Relaxed structures: Fm-3m Ag(111) on F-43m ZnS(110)

11 cells of Ag(111) on 4 of ZnS(110), with [2-31] along [1-10]; the film is strained by +4.7% and −1.8% in the plane and −0.9% along its normal. The learned potential PET-MAD placed the film on the substrate, for up to three pairs of terminations. DFT then relaxed up to 6 Å on each side of the interface, with the rest of the substrate held and the rest of the film rigid, and the same atoms of each slab alone.

The interface (Ag55S40Zn40), relaxed in r2SCAN+rVV10:
135
Lattice="7.595 0 0 0 10.7409 0 0 0 43.2" pbc="T T F"
S 3.796 4.121 7.21
S 7.593 4.121 7.21
S 3.796 9.491 7.21
S 7.593 9.491 7.21
Zn 1.896 3.067 7.775
Zn 5.693 3.067 7.775
Zn 1.896 8.438 7.775
Zn 5.693 8.438 7.775
Zn 0.002 5.366 9.15
Zn 3.799 5.366 9.15
Zn 0.002 10.737 9.15
Zn 3.799 10.737 9.15
S 1.9 1.343 9.252
S 5.697 1.343 9.252
S 1.9 6.714 9.252
S 5.697 6.714 9.252
S 0.001 4.047 11.109
S 3.799 4.047 11.109
S 0.001 9.418 11.109
S 3.799 9.418 11.109
Zn 1.9 2.696 11.158
Zn 5.697 2.696 11.158
Zn 1.9 8.066 11.158
Zn 5.697 8.066 11.158
Zn 0 0 13.029
Zn 3.798 0 13.029
S 1.899 1.343 13.029
S 5.696 1.343 13.029
Zn 0 5.37 13.029
Zn 3.798 5.37 13.029
S 1.899 6.713 13.029
S 5.696 6.713 13.029
Zn 1.899 2.685 14.927
Zn 5.696 2.685 14.927
S 0 4.028 14.927
S 3.798 4.028 14.927
Zn 1.899 8.056 14.927
Zn 5.696 8.056 14.927
S 0 9.398 14.927
S 3.798 9.398 14.927
Zn 0 0 16.826
Zn 3.798 0 16.826
S 1.899 1.343 16.826
S 5.696 1.343 16.826
Zn 0 5.37 16.826
Zn 3.798 5.37 16.826
S 1.899 6.713 16.826
S 5.696 6.713 16.826
Zn 1.899 2.685 18.725
Zn 5.696 2.685 18.725
S 0 4.028 18.725
S 3.798 4.028 18.725
Zn 1.899 8.056 18.725
Zn 5.696 8.056 18.725
S 0 9.398 18.725
S 3.798 9.398 18.725
Zn 3.799 0.026 20.603
Zn 7.587 0.023 20.621
S 1.895 1.36 20.634
S 5.693 1.369 20.626
Zn 0 5.362 20.637
Zn 3.808 5.354 20.641
S 1.905 6.686 20.596
S 5.701 6.7 20.617
Zn 1.901 8.058 22.449
Zn 1.876 2.702 22.546
Zn 5.696 2.727 22.533
Zn 5.726 8.043 22.515
S 0.017 9.385 22.49
S 3.812 9.36 22.454
S 3.778 4.043 22.565
S 7.592 4.06 22.57
Zn 3.85 0.065 24.214
S 5.783 1.287 24.323
S 1.948 1.353 24.431
Zn 3.719 5.416 24.444
S 5.641 6.774 24.443
S 1.836 6.856 24.417
Zn 7.582 5.357 24.506
Zn 0.054 10.572 24.476
Ag 1.444 8.634 26.476
Ag 2.813 2.747 26.593
Ag 0.05 3.738 26.676
Ag 4.905 4.609 26.719
Ag 2.197 5.546 26.739
Ag 4.222 7.67 26.672
Ag 6.351 9.536 26.662
Ag 0.805 0.726 26.835
Ag 5.597 1.781 26.78
Ag 6.991 6.606 26.818
Ag 3.598 10.453 26.813
Ag 2.503 1.088 29.042
Ag 7.322 2.06 29.039
Ag 4.549 3.008 29.032
Ag 1.807 3.965 29.027
Ag 3.875 5.961 29.016
Ag 1.113 6.933 29.006
Ag 5.927 7.913 29.043
Ag 3.171 8.84 29.022
Ag 0.441 9.8 29.014
Ag 5.273 0.081 29.051
Ag 6.632 4.955 29.05
Ag 6.967 0.391 31.343
Ag 4.205 1.368 31.343
Ag 1.444 2.344 31.343
Ag 6.277 3.321 31.343
Ag 3.515 4.297 31.343
Ag 0.753 5.274 31.343
Ag 5.586 6.25 31.343
Ag 2.824 7.227 31.343
Ag 0.063 8.203 31.343
Ag 4.896 9.18 31.343
Ag 2.134 10.156 31.343
Ag 1.06 0.7 33.652
Ag 5.893 1.677 33.652
Ag 3.131 2.653 33.652
Ag 0.369 3.629 33.652
Ag 5.202 4.606 33.652
Ag 2.441 5.582 33.652
Ag 7.274 6.559 33.652
Ag 4.512 7.535 33.652
Ag 1.75 8.512 33.652
Ag 6.583 9.488 33.652
Ag 3.822 10.464 33.652
Ag 5.499 0.028 35.977
Ag 2.737 1.004 35.977
Ag 7.57 1.981 35.977
Ag 4.809 2.957 35.977
Ag 2.047 3.934 35.977
Ag 6.88 4.91 35.977
Ag 4.118 5.887 35.977
Ag 1.356 6.863 35.977
Ag 6.189 7.84 35.977
Ag 3.428 8.816 35.977
Ag 0.666 9.793 35.977

The strained slab of Fm-3m Ag(111) alone (Ag55), relaxed in r2SCAN+rVV10:
55
Lattice="7.595 0 0 0 10.7409 0 0 0 22.4" pbc="T T F"
Ag 0.807 0.754 6.563
Ag 5.641 1.733 6.564
Ag 2.879 2.704 6.562
Ag 0.12 3.683 6.562
Ag 4.951 4.652 6.56
Ag 2.189 5.634 6.562
Ag 7.022 6.609 6.564
Ag 4.262 7.586 6.564
Ag 1.5 8.562 6.563
Ag 6.332 9.54 6.564
Ag 3.572 10.518 6.562
Ag 5.252 0.083 8.89
Ag 2.49 1.058 8.889
Ag 7.324 2.035 8.89
Ag 4.56 3.012 8.891
Ag 1.8 3.988 8.892
Ag 6.634 4.963 8.89
Ag 3.873 5.938 8.888
Ag 1.11 6.918 8.889
Ag 5.942 7.891 8.89
Ag 3.182 8.871 8.89
Ag 0.419 9.846 8.889
Ag 6.94 0.39 11.205
Ag 4.179 1.366 11.205
Ag 1.417 2.343 11.205
Ag 6.25 3.319 11.205
Ag 3.488 4.295 11.205
Ag 0.726 5.272 11.205
Ag 5.559 6.248 11.205
Ag 2.798 7.225 11.205
Ag 0.036 8.201 11.205
Ag 4.869 9.178 11.205
Ag 2.107 10.154 11.205
Ag 1.033 0.698 13.515
Ag 5.866 1.675 13.515
Ag 3.104 2.651 13.515
Ag 0.343 3.628 13.515
Ag 5.176 4.604 13.515
Ag 2.414 5.581 13.515
Ag 7.247 6.557 13.515
Ag 4.485 7.534 13.515
Ag 1.723 8.51 13.515
Ag 6.556 9.486 13.515
Ag 3.795 10.463 13.515
Ag 5.472 0.026 15.84
Ag 2.71 1.003 15.84
Ag 7.544 1.979 15.84
Ag 4.782 2.956 15.84
Ag 2.02 3.932 15.84
Ag 6.853 4.909 15.84
Ag 4.091 5.885 15.84
Ag 1.329 6.862 15.84
Ag 6.163 7.838 15.84
Ag 3.401 8.814 15.84
Ag 0.639 9.791 15.84
